Relaxed structures from a DFT study of F on C's site next to Ga on Si's site in SiC (P63mc); 4H polytype

They can include metastable forms, forms that only their symmetry keeps from distorting, and reference structures, such as a clean host or a free molecule. Many lattices were held, and may come from another functional. Learned potentials proposed many of the starting structures, and made any amorphous part.

A supercell with the defect (47 C, 1 F, 1 Ga and 47 Si atoms, charge +2), relaxed in r2SCAN:
96
Lattice="9.2337 5.3311 0 -9.2337 5.3311 0 0 5.3311 10.0772" pbc="T T T"
Si -0.001 0.011 0.001
Si -6.158 5.331 0.003
Si -3.103 5.329 0.007
Si 0.027 5.325 0.011
Si 6.16 5.334 0.023
Si -4.62 7.991 0.029
Si -1.542 8.003 0.017
Si 1.554 7.989 0.013
C -1.539 2.668 1.917
C 1.548 2.665 1.885
C -6.158 5.331 1.892
C -3.085 5.341 1.886
C 0.009 5.336 1.889
C 3.079 5.328 1.885
C 6.154 5.333 1.906
C -4.627 7.994 1.908
C -1.527 7.99 1.895
C 1.537 7.996 1.891
C 4.608 8 1.885
C 0.002 10.652 1.885
Si 0.033 1.759 2.475
Si -4.623 4.445 2.52
Si 1.548 4.44 2.516
Si 4.612 4.441 2.525
Si -1.539 4.48 2.477
Si -6.153 7.103 2.528
Si -3.08 7.121 2.519
Si 0.006 7.111 2.528
Si 3.071 7.101 2.514
Si 6.124 7.096 2.485
Si -1.538 9.769 2.518
Si 1.546 9.769 2.521
C 1.541 4.442 4.411
C -1.541 4.468 4.402
C -6.16 7.109 4.421
C -3.078 7.12 4.401
C -0.002 7.102 4.42
C 3.069 7.104 4.397
C 6.137 7.105 4.414
C -4.614 9.783 4.42
C -1.536 9.772 4.413
C 1.536 9.774 4.417
C 4.615 9.777 4.413
C 0.017 12.429 4.402
Si 7.693 8.003 4.565
Si 0.015 5.333 5.03
Si 3.079 5.338 5.036
Si -3.098 5.357 5.029
Si -7.682 8.01 5.03
Si -4.616 8.005 5.03
Si -1.541 7.993 5.037
Si 1.536 7.994 5.03
Si 4.586 8.006 5.029
Si -0.004 10.646 5.026
Si -3.071 10.652 5.026
Si 3.075 10.665 5.04
C -0.02 5.314 6.922
C -3.066 5.437 6.878
C 4.533 7.934 6.877
C -4.623 8.02 6.921
C -1.534 8.011 6.928
C 1.521 7.99 6.92
C -6.167 10.652 6.925
C -3.075 10.691 6.92
C 0.011 10.668 6.922
C 3.08 10.662 6.928
C 1.538 13.319 6.922
F -1.296 13.302 7.036
Si -1.551 6.239 7.564
Si 1.545 6.224 7.561
Si -6.145 8.897 7.563
Si -3.081 8.87 7.565
Si 0.003 8.862 7.565
Si 3.054 8.876 7.552
Ga 5.937 9.013 7.648
Si 1.556 11.548 7.573
Si -4.644 11.554 7.565
Si 4.614 11.58 7.552
Si 0.162 14.294 7.627
Si -1.526 11.3 7.656
C 3.084 8.882 9.448
C 4.624 11.55 9.449
C -1.54 6.223 9.459
C 1.537 6.219 9.451
C -6.157 8.886 9.453
C -3.078 8.888 9.458
C 0.003 8.886 9.459
C -1.535 11.547 9.459
C -4.622 11.554 9.455
C 1.545 11.552 9.457
C 0.002 14.213 9.452
C 6.163 8.88 9.566
Si -1.538 7.997 10.075
Si 1.551 7.995 10.071
Si 3.089 10.656 10.074
Si 4.614 13.324 10.072

A supercell with the defect (47 C, 1 F, 1 Ga and 47 Si atoms, charge +2), relaxed in HSE06:
96
Lattice="9.2337 5.3311 0 -9.2337 5.3311 0 0 5.3311 10.0772" pbc="T T T"
Si -0.001 0.011 0
Si -1.538 2.666 -0.001
Si -6.158 5.331 0.003
Si -3.102 5.329 0.007
Si 0.027 5.325 0.011
Si 6.159 5.334 0.024
Si -4.621 7.991 0.03
Si -1.541 8.003 0.018
Si 1.554 7.989 0.012
C -1.539 2.668 1.919
C 1.548 2.665 1.884
C -6.158 5.331 1.891
C -3.086 5.341 1.887
C 0.01 5.337 1.889
C 3.08 5.328 1.884
C 6.154 5.333 1.907
C -4.627 7.994 1.909
C -1.526 7.99 1.896
C 1.538 7.996 1.892
C 4.608 8 1.885
C 0.003 10.651 1.885
Si 0.034 1.758 2.475
Si -4.623 4.445 2.52
Si 1.548 4.44 2.515
Si 4.612 4.441 2.525
Si -1.539 4.481 2.477
Si -6.153 7.103 2.528
Si -3.08 7.121 2.519
Si 0.006 7.111 2.528
Si 3.071 7.101 2.513
Si 6.123 7.097 2.485
Si -1.538 9.769 2.519
Si 1.546 9.769 2.52
C 1.541 4.441 4.411
C -1.541 4.469 4.401
C -6.159 7.108 4.421
C -3.078 7.121 4.401
C -0.002 7.102 4.42
C 3.069 7.104 4.397
C 6.137 7.105 4.413
C -4.615 9.782 4.42
C -1.536 9.772 4.414
C 1.537 9.774 4.417
C 4.615 9.777 4.412
C 0.018 12.428 4.401
Si 7.694 8.002 4.563
Si 0.015 5.333 5.029
Si 3.079 5.337 5.036
Si -3.098 5.358 5.028
Si -7.681 8.009 5.029
Si -4.616 8.005 5.03
Si -1.541 7.993 5.037
Si 1.536 7.994 5.03
Si 4.585 8.005 5.028
Si -0.004 10.645 5.025
Si -3.071 10.652 5.025
Si 3.076 10.664 5.04
C -0.02 5.314 6.923
C -3.067 5.438 6.878
C 4.533 7.934 6.877
C -4.623 8.021 6.921
C -1.535 8.012 6.929
C 1.519 7.99 6.92
C -6.168 10.652 6.925
C -3.075 10.691 6.921
C 0.012 10.667 6.922
C 3.08 10.661 6.928
C 1.54 13.318 6.922
F -1.288 13.297 7.038
Si -1.551 6.24 7.564
Si 1.544 6.224 7.561
Si -6.145 8.897 7.562
Si -3.081 8.871 7.565
Si 0.003 8.862 7.565
Si 3.052 8.874 7.551
Si 1.557 11.547 7.573
Si -4.645 11.553 7.565
Si 4.614 11.583 7.551
Si 0.163 14.293 7.627
Ga 5.926 9.019 7.652
Si -1.524 11.298 7.657
C 3.084 8.882 9.447
C 4.624 11.55 9.448
C -1.54 6.223 9.46
C 1.537 6.219 9.451
C -6.157 8.886 9.452
C -3.078 8.889 9.458
C 0.003 8.886 9.459
C -1.535 11.547 9.461
C -4.622 11.555 9.455
C 1.545 11.552 9.456
C 0.003 14.213 9.454
C 6.163 8.881 9.567
Si 1.551 7.996 10.071
Si 3.089 10.656 10.073
Si 4.614 13.324 10.072

A supercell with the defect (47 C, 1 F, 1 Ga and 47 Si atoms, charge +2), relaxed in PBEsol:
96
Lattice="9.2337 5.3311 0 -9.2337 5.3311 0 0 5.3311 10.0772" pbc="T T T"
Si -0.001 0.015 0.003
Si -1.538 2.669 0
Si -6.157 5.332 0.003
Si -3.098 5.331 0.004
Si 0.023 5.327 0.009
Si 6.159 5.335 0.023
Si -4.621 7.991 0.028
Si -1.543 8.001 0.019
Si 1.556 7.986 0.014
C -1.539 2.667 1.917
C 1.548 2.665 1.885
C -6.158 5.331 1.891
C -3.084 5.341 1.887
C 0.009 5.337 1.89
C 3.08 5.328 1.884
C 6.154 5.332 1.908
C -4.627 7.994 1.908
C -1.526 7.991 1.897
C 1.537 7.996 1.892
C 4.608 8 1.885
C 0.003 10.651 1.887
Si 0.031 1.76 2.478
Si -4.622 4.445 2.519
Si 1.548 4.441 2.514
Si 4.612 4.44 2.525
Si -1.539 4.477 2.48
Si -6.153 7.103 2.528
Si -3.08 7.121 2.519
Si 0.006 7.111 2.529
Si 3.072 7.101 2.513
Si 6.125 7.098 2.488
Si -1.538 9.769 2.52
Si 1.547 9.769 2.521
C 1.542 4.442 4.41
C -1.541 4.47 4.407
C -6.158 7.108 4.421
C -3.077 7.121 4.4
C -0.002 7.103 4.42
C 3.069 7.104 4.397
C 6.134 7.103 4.415
C -4.616 9.781 4.419
C -1.536 9.772 4.414
C 1.539 9.773 4.416
C 4.616 9.777 4.411
C 0.021 12.426 4.403
Si 7.693 8 4.592
Si 0.016 5.334 5.027
Si 3.079 5.338 5.035
Si -3.098 5.357 5.028
Si -7.681 8.009 5.026
Si -4.616 8.004 5.029
Si -1.541 7.994 5.038
Si 1.537 7.994 5.03
Si 4.586 8.006 5.028
Si -0.001 10.644 5.028
Si -3.073 10.651 5.027
Si 3.077 10.664 5.04
C -0.024 5.317 6.92
C -3.064 5.432 6.879
C 4.535 7.937 6.879
C -4.621 8.019 6.92
C -1.535 8.013 6.928
C 1.518 7.991 6.919
C -6.168 10.652 6.924
C -3.076 10.69 6.92
C 0.013 10.668 6.921
C 3.082 10.661 6.928
C 1.54 13.315 6.919
F -1.353 13.202 7.011
Si -1.552 6.244 7.566
Si 1.547 6.227 7.562
Si -6.142 8.897 7.564
Si -3.079 8.879 7.564
Si -0.001 8.87 7.565
Si 3.053 8.876 7.552
Si -1.524 11.348 7.637
Si 1.556 11.543 7.573
Si -4.643 11.552 7.564
Si 4.614 11.58 7.552
Si 0.194 14.312 7.641
Ga 5.93 9.016 7.65
C 3.084 8.883 9.447
C 4.624 11.551 9.449
C -1.541 6.224 9.46
C 1.537 6.22 9.451
C -6.157 8.886 9.453
C -3.077 8.89 9.457
C 0.002 8.888 9.459
C -4.622 11.554 9.454
C -1.534 11.552 9.458
C 1.545 11.551 9.457
C 0.003 14.214 9.457
C 6.163 8.881 9.562
Si -4.618 7.994 10.072
Si 1.55 7.998 10.071
Si 3.09 10.656 10.073

A supercell with the defect (47 C, 1 F, 1 Ga and 47 Si atoms, charge +2), relaxed in RPBE:
96
Lattice="9.2337 5.3311 0 -9.2337 5.3311 0 0 5.3311 10.0772" pbc="T T T"
Si -0.001 0.015 0.003
Si -1.538 2.668 0
Si -6.156 5.332 0.003
Si -3.098 5.331 0.005
Si 0.023 5.327 0.009
Si 6.159 5.335 0.025
Si -4.621 7.991 0.029
Si -1.542 8 0.021
Si 1.556 7.986 0.014
C -1.539 2.667 1.919
C 1.549 2.665 1.885
C -6.158 5.331 1.891
C -3.085 5.341 1.887
C 0.009 5.337 1.89
C 3.08 5.328 1.884
C 6.154 5.333 1.909
C -4.627 7.994 1.909
C -1.525 7.991 1.898
C 1.537 7.996 1.892
C 4.608 8 1.885
C 0.003 10.65 1.887
Si 0.032 1.759 2.479
Si -4.622 4.445 2.519
Si 1.548 4.441 2.514
Si 4.612 4.441 2.525
Si -1.539 4.478 2.481
Si -6.153 7.103 2.529
Si -3.08 7.121 2.519
Si 0.006 7.11 2.529
Si 3.072 7.101 2.513
Si 6.124 7.097 2.49
Si -1.538 9.769 2.521
Si 1.547 9.769 2.521
C 1.541 4.442 4.41
C -1.541 4.47 4.407
C -6.158 7.108 4.421
C -3.077 7.122 4.4
C -0.002 7.103 4.42
C 3.068 7.103 4.396
C 6.134 7.103 4.416
C -4.616 9.782 4.419
C -1.536 9.772 4.414
C 1.538 9.773 4.416
C 4.616 9.777 4.411
C 0.022 12.426 4.403
Si 7.693 8 4.582
Si 0.016 5.334 5.027
Si 3.079 5.338 5.035
Si -3.098 5.359 5.027
Si -7.681 8.009 5.026
Si -4.616 8.004 5.029
Si -1.541 7.995 5.038
Si 1.537 7.994 5.03
Si 4.585 8.006 5.027
Si -0.002 10.644 5.027
Si -3.072 10.651 5.027
Si 3.077 10.664 5.04
C -0.024 5.317 6.92
C -3.064 5.44 6.877
C 4.529 7.933 6.876
C -4.621 8.02 6.92
C -1.535 8.014 6.929
C 1.517 7.991 6.92
C -6.169 10.652 6.925
C -3.077 10.69 6.921
C 0.014 10.667 6.921
C 3.082 10.66 6.928
C 1.54 13.315 6.919
F -1.352 13.209 7
Si -1.552 6.245 7.567
Si 1.546 6.228 7.563
Si -6.142 8.897 7.564
Si -3.079 8.878 7.564
Si -0.001 8.87 7.566
Si 3.052 8.874 7.551
Ga 5.933 9.014 7.649
Si -1.525 11.339 7.64
Si 1.556 11.543 7.573
Si -4.644 11.552 7.564
Si 4.614 11.581 7.552
Si 0.198 14.315 7.642
C 3.085 8.882 9.446
C 4.624 11.551 9.449
C -1.541 6.224 9.461
C 1.537 6.22 9.451
C -6.157 8.886 9.453
C -3.077 8.89 9.458
C 0.002 8.887 9.46
C -4.622 11.554 9.454
C -1.534 11.552 9.459
C 1.545 11.551 9.457
C 0.003 14.213 9.457
C 6.164 8.881 9.57
Si -4.618 7.994 10.072
Si 1.55 7.997 10.071
Si 3.09 10.656 10.073
